Relaxed point defects in ZrScMnSiAl2 (Cmc21)

Each is one defect in a periodic cell, named by the atoms that it adds and removes. Nearby atoms may have rearranged, and its site needn't be the most stable one. Unless it was free, the lattice is the bulk crystal's, which may come from another functional.

One Sc vacancy (Al16Mn8Sc7Si8Zr8, net moment 1.3 μB), relaxed in r2SCAN:
47
Lattice="-2.6398 -4.5306 8.3806 2.6398 4.5306 8.3806 -5.2992 9.0727 0" pbc="T T T"
Mn -2.64 4.533 0.014
Mn -5.287 9.072 0.018
Al -1.351 0.752 2.103
Si -2.715 3.039 2.075
Al -3.994 5.334 2.084
Si -5.299 7.562 2.075
Sc -2.658 7.568 3.674
Mn -2.68 4.574 4.195
Mn -5.31 9.025 4.207
Zr -2.564 1.581 4.646
Zr -5.343 6.08 4.686
Al -1.348 -0.784 6.336
Si -0.014 1.483 6.341
Al -3.978 3.756 6.276
Al -1.306 3.75 6.295
Al 1.294 3.761 6.287
Si -2.65 6.038 6.297
Al -3.963 8.288 6.308
Al -1.338 8.291 6.281
Sc -2.667 10.583 7.83
Sc -2.626 1.501 7.867
Sc -5.303 6.049 7.874
Sc 0.017 6.034 7.86
Mn -2.661 4.536 8.381
Mn -5.297 9.058 8.409
Zr -5.252 3.008 8.847
Zr 0.02 3.006 8.874
Zr -2.616 7.527 8.859
Zr -2.635 -1.507 9.097
Al -3.97 0.809 10.48
Al -1.322 0.813 10.494
Si -2.638 3.041 10.468
Al -6.592 5.277 10.469
Al -3.985 5.321 10.48
Al -1.315 5.306 10.472
Si -5.231 7.573 10.451
Al -3.955 9.856 10.462
Sc -2.658 7.554 12.049
Sc -0.015 3.03 12.081
Mn -2.651 4.545 12.58
Mn -5.273 9.104 12.578
Zr -2.671 1.481 13.045
Zr -5.446 6.127 13.001
Si -0.01 1.502 14.7
Al -1.306 3.742 14.69
Si -2.629 6.034 14.667
Al -3.969 8.273 14.672

One Zr vacancy (Al16Mn8Sc8Si8Zr7, net moment 1.2 μB), relaxed in r2SCAN:
47
Lattice="-2.6398 -4.5306 8.3806 2.6398 4.5306 8.3806 -5.2992 9.0727 0" pbc="T T T"
Al -1.362 0.759 2.084
Si -2.758 3.049 2.123
Al -4.007 5.346 2.109
Si -5.307 7.571 2.109
Sc -0.021 3.042 3.466
Sc -2.664 7.563 3.673
Mn -0.004 0.035 4.168
Mn -2.655 4.557 4.184
Zr -2.671 1.526 4.663
Zr -5.358 6.083 4.705
Si -0.034 1.512 6.245
Al 1.278 3.763 6.229
Al -1.355 -0.762 6.251
Al -3.991 3.77 6.272
Al -1.323 3.757 6.26
Si -2.657 6.045 6.279
Al -3.981 8.287 6.271
Al -1.347 8.29 6.277
Sc -2.655 10.585 7.843
Sc -2.648 1.471 7.859
Sc -5.403 6.111 7.889
Sc 0.106 6.101 7.88
Mn -2.656 4.54 8.371
Mn -5.267 9.101 8.366
Mn -0.056 9.097 8.378
Mn -2.672 13.535 8.365
Zr -5.269 3.023 8.836
Zr 0.011 3.017 8.825
Zr -2.634 7.539 8.841
Al -3.991 0.824 10.464
Al -1.325 0.823 10.452
Si -2.657 3.046 10.463
Al -6.6 5.287 10.455
Al -3.989 5.326 10.469
Al -1.328 5.315 10.461
Si -5.204 7.583 10.488
Al -3.961 9.867 10.474
Sc -0.019 3.029 12.032
Sc -2.661 7.559 12.041
Mn -0.02 -0.011 12.534
Mn -2.67 4.543 12.572
Zr -2.669 1.529 13.031
Zr -5.358 6.083 13.028
Si -0.026 1.482 14.551
Al -1.314 3.755 14.643
Si -2.65 6.044 14.647
Al -3.971 8.29 14.639

One Mn vacancy (Al16Mn7Sc8Si8Zr8, net moment 3.2 μB), relaxed in r2SCAN:
47
Lattice="-2.6398 -4.5306 8.3806 2.6398 4.5306 8.3806 -5.2992 9.0727 0" pbc="T T T"
Mn -2.648 4.534 0.015
Al -1.325 0.762 2.032
Si -2.646 3.025 2.096
Al -3.991 5.298 2.118
Si -5.295 7.528 2.12
Sc -0.015 3.005 3.661
Sc -2.676 7.567 3.66
Mn -0.003 0.017 4.16
Mn -2.654 4.525 4.205
Zr -2.69 1.549 4.672
Zr -5.329 6.07 4.69
Al -1.336 -0.752 6.268
Si 0.001 1.509 6.276
Al -3.996 3.769 6.297
Al -1.303 3.759 6.299
Si -2.643 6.036 6.286
Al -3.962 8.3 6.285
Al -1.343 8.289 6.28
Al 1.31 3.785 6.354
Sc -5.277 6.059 7.844
Sc -2.63 1.511 7.863
Sc -0.017 6.058 7.851
Sc -2.645 10.576 7.87
Mn -0.004 -0.005 8.384
Mn -2.652 4.533 8.395
Zr -2.609 -1.502 8.882
Zr -5.241 2.993 8.901
Zr 0.001 2.979 8.905
Zr -2.62 7.536 8.859
Al -6.616 5.29 10.403
Al -3.947 0.768 10.486
Al -1.334 0.774 10.487
Si -2.643 3.036 10.485
Al -3.995 5.33 10.487
Al -1.31 5.317 10.473
Si -5.297 7.564 10.481
Al -3.962 9.819 10.485
Sc -0.006 3.04 12.043
Sc -2.66 7.552 12.07
Mn -2.656 4.557 12.578
Mn -5.303 9.064 12.607
Zr -2.657 1.53 13.05
Zr -5.326 6.086 13.079
Si -0.01 1.55 14.626
Al -1.32 3.759 14.667
Si -2.669 6.046 14.668
Al -3.976 8.317 14.739

One Al vacancy (Al15Mn8Sc8Si8Zr8, net moment 0.2 μB), relaxed in r2SCAN:
47
Lattice="-2.6398 -4.5306 8.3806 2.6398 4.5306 8.3806 -5.2992 9.0727 0" pbc="T T T"
Mn -2.65 4.54 0.002
Al -1.302 0.793 2.101
Si -2.668 3.028 2.094
Al -4 5.3 2.101
Si -5.247 7.587 2.077
Sc -0.021 3.055 3.665
Sc -2.657 7.527 3.672
Mn -2.657 4.536 4.199
Mn -5.258 9.076 4.154
Zr -2.67 1.535 4.673
Zr -5.327 6.074 4.676
Al -1.337 -0.768 6.277
Si -0.003 1.502 6.279
Al -3.99 3.755 6.285
Al -1.316 3.753 6.301
Al 1.3 3.767 6.299
Si -2.66 6.033 6.288
Al -3.963 8.288 6.284
Al -1.347 8.288 6.285
Sc -2.637 1.505 7.867
Sc 0.01 6.039 7.873
Sc -5.306 6.057 7.877
Sc -2.646 10.574 7.863
Mn -2.677 4.536 8.4
Mn -7.902 4.567 8.432
Mn -5.295 9.063 8.382
Zr -2.618 -1.517 8.89
Zr -5.245 2.954 8.882
Zr 0.022 2.997 8.878
Zr -2.626 7.532 8.871
Al -3.953 0.764 10.478
Al -1.33 0.793 10.478
Si -2.643 3.032 10.477
Al -4.104 5.306 10.48
Al -1.326 5.305 10.475
Si -5.34 7.545 10.48
Al -3.965 9.843 10.473
Sc -0.023 3.023 12.046
Sc -2.677 7.557 12.05
Mn -0.009 0.011 12.582
Mn -2.679 4.544 12.564
Zr -5.343 6.088 13.042
Zr -2.678 1.536 13.059
Si -0.003 1.504 14.672
Al -1.315 3.752 14.668
Si -2.664 6.033 14.658
Al -3.963 8.295 14.679

One Si vacancy (Al16Mn8Sc8Si7Zr8, net moment 0.4 μB), relaxed in r2SCAN:
47
Lattice="-2.6398 -4.5306 8.3806 2.6398 4.5306 8.3806 -5.2992 9.0727 0" pbc="T T T"
Al -1.33 0.821 2.102
Si -2.649 3.046 2.094
Al -3.988 5.321 2.099
Si -5.287 7.591 2.096
Sc -0.018 3.055 3.667
Sc -2.722 7.574 3.685
Mn -0.004 0.032 4.199
Mn -2.649 4.56 4.195
Zr -2.688 1.544 4.674
Zr -5.331 6.081 4.68
Al -1.329 -0.752 6.293
Si 0.009 1.523 6.284
Al -3.992 3.785 6.28
Al -1.313 3.767 6.292
Al 1.305 3.788 6.268
Si -2.669 6.057 6.281
Al -3.968 8.305 6.302
Al -1.349 8.307 6.292
Sc -2.633 1.532 7.846
Sc -5.285 6.064 7.87
Sc 0.005 6.055 7.875
Sc -2.646 10.591 7.863
Mn -2.646 -4.508 8.382
Mn -5.274 0.019 8.392
Mn -0.003 0.031 8.397
Mn -2.661 4.541 8.386
Zr -2.605 -1.497 8.877
Zr -5.33 3.022 8.858
Zr 0.122 3.02 8.859
Zr -2.615 7.554 8.878
Al -3.94 0.863 10.477
Al -1.349 0.901 10.486
Al -1.312 5.244 10.463
Al -3.988 5.27 10.479
Al -6.609 5.351 10.473
Si -5.296 7.589 10.472
Al -3.952 9.845 10.477
Sc -2.663 7.574 12.043
Sc 0.053 3.04 12.07
Mn -0.005 0.024 12.567
Mn -2.651 4.565 12.593
Zr -2.691 1.538 13.074
Zr -5.328 6.083 13.056
Si 0.002 1.522 14.665
Al -1.312 3.76 14.672
Si -2.666 6.057 14.684
Al -3.966 8.311 14.663
